Relaxed structures from a DFT study of MeOH adsorbed on fluorinated rutile TiO2(110), with 5.2 terminal F and 5.2 bridging F per nm²

They can include metastable forms and reference structures, such as a clean host or a free molecule. Learned potentials proposed many of the starting structures, and made any amorphous part.

A slab (CF12H16O73Ti36), relaxed in r2SCAN+rVV10 with the first 54 atoms held:
138
Lattice="10.9719 0 0 3.3121 10.4601 0 0 0 28" pbc="T T F"
H 0.694 0.504 5
H 3.074 2.247 5
H 5.455 3.991 5
H 7.835 5.734 5
H 10.216 7.477 5
H 12.597 9.221 5
H 6.2 1.511 5.433
O 2.484 1.582 5.391
O 4.865 3.325 5.391
H 8.581 3.255 5.433
H 10.962 4.998 5.433
O 7.245 5.068 5.391
H 2.371 6.741 5.433
O 9.626 6.812 5.391
H 4.751 8.485 5.433
O 12.007 8.555 5.391
H 7.132 10.228 5.433
O 3.415 10.299 5.391
O 6.676 0.872 6.001
O 9.057 2.615 6.001
O 11.438 4.358 6.001
O 2.846 6.102 6.001
O 5.227 7.845 6.001
O 7.608 9.588 6.001
Ti 0 0 7.27
Ti 5.486 0 7.27
O 9.032 0.152 7.27
O 4.321 1.591 7.27
Ti 2.381 1.743 7.27
Ti 7.867 1.743 7.27
O 11.413 1.895 7.27
O 6.701 3.335 7.27
Ti 4.761 3.487 7.27
Ti 10.247 3.487 7.27
O 2.821 3.639 7.27
O 9.082 5.078 7.27
Ti 1.656 5.23 7.27
Ti 7.142 5.23 7.27
O 5.202 5.382 7.27
O 11.463 6.821 7.27
Ti 4.037 6.973 7.27
Ti 9.523 6.973 7.27
O 7.583 7.125 7.27
O 2.871 8.565 7.27
Ti 6.417 8.717 7.27
Ti 11.903 8.717 7.27
O 9.963 8.869 7.27
O 5.252 10.308 7.27
O 6.676 0.872 8.538
O 9.057 2.615 8.538
O 11.438 4.358 8.538
O 2.846 6.102 8.538
O 5.227 7.845 8.538
O 7.608 9.588 8.538
O 2.4 1.74 9.282
O 4.779 3.482 9.28
O 7.168 5.218 9.277
O 9.548 6.961 9.279
O 11.922 8.708 9.281
O 3.331 10.456 9.282
Ti 1.193 0.847 10.541
Ti 6.678 0.856 10.478
O 4.757 1.001 10.525
O 10.999 2.468 10.533
O 9.517 4.49 10.536
O 4.797 5.957 10.514
Ti 2.865 6.081 10.475
O 7.173 7.7 10.528
Ti 5.223 7.838 10.502
Ti 10.732 7.828 10.534
O 3.313 7.981 10.523
O 9.549 9.436 10.518
Ti 7.62 9.575 10.502
O 5.691 9.72 10.534
O 8.62 0.728 10.558
Ti 3.564 2.593 10.586
Ti 9.076 2.611 10.553
O 7.144 2.743 10.558
O 2.406 4.212 10.563
Ti 5.943 4.325 10.562
Ti 11.421 4.341 10.552
Ti 8.311 6.085 10.551
O 11.904 6.227 10.56
Ti 13.095 9.575 10.601
O 2.392 1.732 11.818
O 4.792 3.471 11.809
O 7.153 5.238 11.81
O 9.534 6.967 11.817
O 11.919 8.7 11.805
O 3.333 10.458 11.819
O 6.635 0.827 12.488
O 2.922 6.141 12.476
O 5.232 7.849 12.517
O 7.617 9.597 12.519
O 9.105 2.655 12.567
O 11.381 4.323 12.561
Ti 12.6 5.278 13.526
Ti 7.847 1.785 13.556
O 9.01 0.129 13.707
O 2.853 3.664 13.704
O 11.505 6.798 13.719
Ti 6.365 8.802 13.674
Ti 5.44 0.078 13.762
O 4.349 1.56 13.798
O 6.736 3.312 13.763
O 9.11 5.028 13.761
O 5.194 5.404 13.788
Ti 3.998 7.038 13.758
Ti 9.486 7.075 13.792
O 7.584 7.157 13.769
O 2.913 8.539 13.799
O 9.953 8.882 13.813
O 5.266 10.299 13.783
Ti 10.92 0.086 13.887
Ti 2.32 1.83 13.881
O 11.391 1.943 13.857
Ti 4.753 3.515 13.901
Ti 7.078 5.287 13.863
Ti 11.903 8.726 13.903
Ti 10.154 3.618 14.113
F 6.694 0.861 14.984
F 9.004 2.313 15.014
F 11.729 4.382 15.004
F 2.856 6.089 14.971
F 5.26 7.848 15.021
F 7.601 9.579 15.024
F 2.417 1.785 15.645
F 7.149 5.262 15.629
F 9.609 6.826 15.6
F 4.772 3.479 15.659
F 11.931 8.683 15.661
F 14.246 10.454 15.651
O 9.644 4.239 16.138
H 9.655 5.219 16.182
H 10.292 2.582 17.145
C 10.302 3.661 17.28
H 11.328 4.019 17.361
H 9.731 3.923 18.17

A slab (CF12H16O73Ti36), relaxed in r2SCAN+rVV10 with the first 54 atoms held:
138
Lattice="10.9719 0 0 3.3121 10.4601 0 0 0 28" pbc="T T F"
H 0.694 0.504 5
H 3.074 2.247 5
H 5.455 3.991 5
H 7.835 5.734 5
H 10.216 7.477 5
H 12.597 9.221 5
H 6.2 1.511 5.433
O 2.484 1.582 5.391
O 4.865 3.325 5.391
H 8.581 3.255 5.433
H 10.962 4.998 5.433
O 7.245 5.068 5.391
H 2.371 6.741 5.433
O 9.626 6.812 5.391
H 4.751 8.485 5.433
O 12.007 8.555 5.391
H 7.132 10.228 5.433
O 3.415 10.299 5.391
O 6.676 0.872 6.001
O 9.057 2.615 6.001
O 11.438 4.358 6.001
O 2.846 6.102 6.001
O 5.227 7.845 6.001
O 7.608 9.588 6.001
Ti 0 0 7.27
Ti 5.486 0 7.27
O 9.032 0.152 7.27
O 4.321 1.591 7.27
Ti 2.381 1.743 7.27
Ti 7.867 1.743 7.27
O 11.413 1.895 7.27
O 6.701 3.335 7.27
Ti 4.761 3.487 7.27
Ti 10.247 3.487 7.27
O 2.821 3.639 7.27
O 9.082 5.078 7.27
Ti 1.656 5.23 7.27
Ti 7.142 5.23 7.27
O 5.202 5.382 7.27
O 11.463 6.821 7.27
Ti 4.037 6.973 7.27
Ti 9.523 6.973 7.27
O 7.583 7.125 7.27
O 2.871 8.565 7.27
Ti 6.417 8.717 7.27
Ti 11.903 8.717 7.27
O 9.963 8.869 7.27
O 5.252 10.308 7.27
O 6.676 0.872 8.538
O 9.057 2.615 8.538
O 11.438 4.358 8.538
O 2.846 6.102 8.538
O 5.227 7.845 8.538
O 7.608 9.588 8.538
O 2.406 1.731 9.279
O 4.786 3.471 9.278
O 7.163 5.223 9.282
O 9.54 6.967 9.282
O 11.923 8.713 9.284
O 3.334 10.452 9.279
O 4.76 1.005 10.536
O 11.009 2.469 10.515
Ti 3.563 2.606 10.54
Ti 9.073 2.602 10.474
O 2.409 4.21 10.527
Ti 11.441 4.344 10.503
O 9.524 4.492 10.525
O 4.786 5.947 10.512
Ti 2.857 6.095 10.502
O 11.901 6.233 10.536
Ti 5.235 7.824 10.476
O 3.305 7.974 10.525
O 9.553 9.441 10.529
O 8.618 0.726 10.557
Ti 1.174 0.83 10.55
Ti 6.669 0.849 10.554
O 7.144 2.741 10.565
Ti 5.963 4.338 10.561
Ti 8.329 6.084 10.584
O 7.171 7.7 10.558
Ti 10.711 7.813 10.551
Ti 7.629 9.592 10.558
Ti 13.079 9.56 10.591
O 5.694 9.714 10.562
O 2.402 1.742 11.817
O 4.767 3.486 11.81
O 7.159 5.212 11.81
O 9.543 6.972 11.82
O 11.911 8.709 11.822
O 3.334 10.454 11.806
O 9.137 2.649 12.482
O 11.441 4.357 12.519
O 2.858 6.103 12.516
O 5.181 7.788 12.478
O 6.635 0.832 12.566
O 7.672 9.629 12.558
Ti 7.851 1.783 13.528
Ti 6.397 8.768 13.526
O 9.067 0.174 13.714
O 6.731 3.302 13.744
Ti 12.58 5.313 13.67
O 7.564 7.113 13.724
O 5.271 10.271 13.715
O 4.38 1.544 13.769
Ti 2.317 1.807 13.805
O 11.422 1.918 13.82
Ti 4.74 3.57 13.836
Ti 10.204 3.563 13.767
O 2.809 3.652 13.767
O 9.118 5.048 13.792
O 5.198 5.399 13.796
O 11.483 6.813 13.776
Ti 4.001 7.042 13.762
O 2.898 8.528 13.795
Ti 10.974 0.017 13.904
Ti 7.131 5.251 13.902
Ti 9.473 7.062 13.89
Ti 11.852 8.796 13.892
O 9.937 8.914 13.88
Ti 5.415 0.133 14.149
F 6.977 0.878 15.012
F 9.068 2.602 14.977
F 11.465 4.371 15.025
F 2.845 6.08 15.02
F 5.246 7.84 14.972
F 7.486 9.359 15.004
F 2.526 1.633 15.607
F 4.753 3.455 15.614
F 9.509 6.926 15.648
F 7.167 5.19 15.661
F 11.953 8.746 15.653
F 3.346 10.434 15.661
O 4.958 0.69 16.244
H 4.078 1.116 16.235
H 6.179 2.227 16.986
C 5.783 1.257 17.28
H 6.588 0.554 17.473
H 5.165 1.361 18.171

A slab (CF12H16O73Ti36), relaxed in r2SCAN+rVV10 with the first 54 atoms held:
138
Lattice="10.9719 0 0 3.3121 10.4601 0 0 0 28" pbc="T T F"
H 0.694 0.504 5
H 3.074 2.247 5
H 5.455 3.991 5
H 7.835 5.734 5
H 10.216 7.477 5
H 12.597 9.221 5
H 6.2 1.511 5.433
O 2.484 1.582 5.391
O 4.865 3.325 5.391
H 8.581 3.255 5.433
H 10.962 4.998 5.433
O 7.245 5.068 5.391
H 2.371 6.741 5.433
O 9.626 6.812 5.391
H 4.751 8.485 5.433
O 12.007 8.555 5.391
H 7.132 10.228 5.433
O 3.415 10.299 5.391
O 6.676 0.872 6.001
O 9.057 2.615 6.001
O 11.438 4.358 6.001
O 2.846 6.102 6.001
O 5.227 7.845 6.001
O 7.608 9.588 6.001
Ti 0 0 7.27
Ti 5.486 0 7.27
O 9.032 0.152 7.27
O 4.321 1.591 7.27
Ti 2.381 1.743 7.27
Ti 7.867 1.743 7.27
O 11.413 1.895 7.27
O 6.701 3.335 7.27
Ti 4.761 3.487 7.27
Ti 10.247 3.487 7.27
O 2.821 3.639 7.27
O 9.082 5.078 7.27
Ti 1.656 5.23 7.27
Ti 7.142 5.23 7.27
O 5.202 5.382 7.27
O 11.463 6.821 7.27
Ti 4.037 6.973 7.27
Ti 9.523 6.973 7.27
O 7.583 7.125 7.27
O 2.871 8.565 7.27
Ti 6.417 8.717 7.27
Ti 11.903 8.717 7.27
O 9.963 8.869 7.27
O 5.252 10.308 7.27
O 6.676 0.872 8.538
O 9.057 2.615 8.538
O 11.438 4.358 8.538
O 2.846 6.102 8.538
O 5.227 7.845 8.538
O 7.608 9.588 8.538
O 2.405 1.731 9.279
O 4.786 3.472 9.278
O 7.162 5.223 9.283
O 9.54 6.967 9.282
O 11.922 8.713 9.284
O 3.334 10.453 9.279
Ti 1.173 0.828 10.545
O 4.759 1.005 10.536
O 11.009 2.469 10.515
Ti 3.561 2.606 10.545
Ti 9.074 2.603 10.475
O 2.408 4.21 10.527
Ti 11.443 4.344 10.503
O 9.523 4.492 10.525
O 4.786 5.947 10.512
Ti 2.857 6.098 10.502
O 11.9 6.233 10.536
Ti 5.237 7.824 10.476
Ti 10.709 7.812 10.545
O 3.304 7.974 10.525
O 9.552 9.441 10.53
O 8.617 0.726 10.558
Ti 6.669 0.851 10.555
O 7.143 2.741 10.565
Ti 5.961 4.337 10.556
Ti 8.328 6.081 10.59
O 7.17 7.7 10.558
Ti 7.63 9.592 10.557
Ti 13.076 9.56 10.597
O 5.694 9.715 10.562
O 2.402 1.744 11.817
O 4.766 3.486 11.81
O 7.158 5.212 11.81
O 9.542 6.972 11.82
O 11.91 8.709 11.822
O 3.333 10.454 11.806
O 9.137 2.651 12.482
O 11.441 4.359 12.519
O 2.857 6.105 12.516
O 5.181 7.789 12.478
O 6.635 0.834 12.566
O 7.672 9.63 12.558
Ti 7.851 1.785 13.528
Ti 6.397 8.77 13.526
O 9.066 0.176 13.714
O 6.731 3.304 13.744
Ti 12.58 5.314 13.67
O 7.564 7.114 13.724
O 5.271 10.273 13.717
O 4.379 1.544 13.768
Ti 2.317 1.809 13.806
O 11.422 1.92 13.819
Ti 4.741 3.571 13.836
Ti 10.204 3.565 13.767
O 2.809 3.653 13.768
O 9.118 5.049 13.792
O 5.198 5.4 13.797
O 11.482 6.815 13.777
Ti 4.001 7.043 13.762
O 2.898 8.529 13.796
Ti 10.975 0.019 13.903
Ti 7.131 5.253 13.903
Ti 9.474 7.064 13.89
Ti 11.853 8.798 13.893
O 9.937 8.915 13.879
Ti 5.415 0.135 14.148
F 6.977 0.879 15.013
F 9.068 2.603 14.977
F 11.465 4.372 15.025
F 2.845 6.082 15.02
F 5.245 7.841 14.972
F 7.487 9.36 15.004
F 2.523 1.636 15.607
F 4.756 3.452 15.614
F 9.509 6.927 15.648
F 7.167 5.19 15.661
F 11.951 8.749 15.654
F 3.344 10.437 15.66
O 4.954 0.694 16.244
H 4.08 1.132 16.231
H 6.175 2.226 16.995
C 5.781 1.254 17.284
H 6.586 0.55 17.471
H 5.163 1.35 18.176
